Relaxed structures: In0.3125Ga0.6875As0.125Sb0.875/In0.125Al0.875As0.5Sb0.5 on GaSb(001)

Each layer is strained to the substrate's lattice, and an alloy is one quasirandom cell.

A superlattice of the two layers (Al21As17Ga15In12Sb31), relaxed in r2SCAN:
96
Lattice="8.6394 0 0 0 8.6394 0 0 0 36.1898" pbc="T T T"
Ga 8.592 4.458 0.649
Ga 4.356 4.341 0.674
In 8.578 8.493 0.746
Ga 4.375 8.591 0.66
Sb 2.144 4.375 2.114
Sb 2.275 8.589 2.233
Sb 6.484 4.443 2.278
Sb 6.353 8.5 2.399
In 2.133 2.202 3.829
In 6.501 2.177 3.908
In 2.267 6.433 3.983
Ga 6.375 6.443 4.044
As 4.392 6.393 5.544
Sb 4.288 2.257 5.558
Sb 8.58 6.488 5.575
Sb 0.03 2.129 5.651
Ga 4.326 4.424 7.025
Ga 8.633 4.329 7.104
In 4.246 8.555 7.099
Ga 0.085 8.609 7.192
Sb 6.45 4.334 8.601
Sb 2.184 4.354 8.582
As 2.088 8.62 8.674
Sb 6.554 8.634 8.699
Ga 2.159 2.097 10.068
Ga 2.144 6.557 10.08
Ga 6.465 2.191 10.16
Ga 6.471 6.456 10.169
Sb 0.013 6.412 11.628
Sb 4.286 6.509 11.649
Sb 4.302 2.136 11.673
Sb 0.004 2.248 11.655
Ga 4.303 4.337 13.164
Ga 4.315 8.627 13.233
Ga 0.002 4.36 13.26
In 8.623 8.624 13.294
Sb 2.196 4.348 14.736
Sb 6.425 4.423 14.763
Sb 6.351 8.539 14.889
Sb 2.267 8.628 14.868
In 6.422 2.189 16.437
In 2.222 2.216 16.508
Ga 6.343 6.457 16.505
In 2.297 6.44 16.582
Sb 8.521 6.397 18.017
Sb 8.613 2.252 18.131
As 4.451 6.48 18.142
Sb 4.354 2.164 18.28
Al 4.449 4.472 19.608
Al 4.37 8.495 19.648
Al 8.499 4.359 19.697
In 8.62 8.609 19.714
Sb 2.186 4.387 21.052
As 6.44 4.37 21.106
As 2.298 8.567 21.07
As 6.364 8.602 21.138
Al 2.305 2.044 22.386
Al 6.361 2.163 22.373
Al 6.456 6.493 22.488
Al 2.189 6.592 22.566
Sb 0.012 2.133 23.786
As 4.334 2.136 23.813
As 8.615 6.537 23.826
As 4.35 6.512 23.862
Al 4.312 4.316 25.096
Al 4.409 0.013 25.206
Al 0.028 4.443 25.185
Al 8.546 8.55 25.296
As 6.449 0.049 26.627
Sb 6.454 4.261 26.635
Sb 2.211 4.364 26.722
Sb 2.188 8.605 26.737
Al 6.456 2.032 28.1
Al 2.176 2.167 28.227
In 6.369 6.575 28.225
Al 2.307 6.48 28.351
Sb 4.358 2.109 29.747
Sb 8.592 2.2 29.681
Sb 0.059 6.422 29.776
As 4.275 6.523 29.852
Al 4.419 4.408 31.154
Al 8.503 4.289 31.309
Al 4.309 8.545 31.32
In 0.013 0.019 31.422
Sb 2.205 4.297 32.651
As 6.401 4.334 32.66
As 2.299 8.617 32.818
As 6.34 8.607 32.768
Al 6.323 2.168 33.997
Al 2.323 2.077 34.145
Al 2.201 6.517 34.149
Al 6.427 6.452 34.058
As 8.606 6.409 35.32
Sb 8.592 2.215 35.412
As 4.378 2.152 35.543
As 4.346 6.46 35.472
